Relaxed crystal structures

Bi3AsTe6 (R3m), relaxed in vdW-DF-cx:
{"group": "R3m", "cell": {"a": 4.297, "c": 60.333}, "sites": [["Bi", "3a", 0, 0, 0], ["Bi", "3a", 0, 0, 0.1044], ["Bi", "3a", 0, 0, 0.5064], ["As", "3a", 0, 0, 0.6036], ["Te", "3a", 0, 0, 0.2027], ["Te", "3a", 0, 0, 0.2989], ["Te", "3a", 0, 0, 0.4082], ["Te", "3a", 0, 0, 0.6965], ["Te", "3a", 0, 0, 0.8055], ["Te", "3a", 0, 0, 0.9125]]}

Bi2Mg2Te5 (P-3m1), relaxed in vdW-DF-cx:
{"group": "P-3m1", "cell": {"a": 4.309, "c": 17.128}, "sites": [["Mg", "2d", "1/3", "2/3", 0.0988], ["Bi", "2c", 0, 0, 0.3163], ["Te", "1a", 0, 0, 0], ["Te", "2d", "1/3", "2/3", 0.4188], ["Te", "2d", "1/3", "2/3", 0.8066]]}
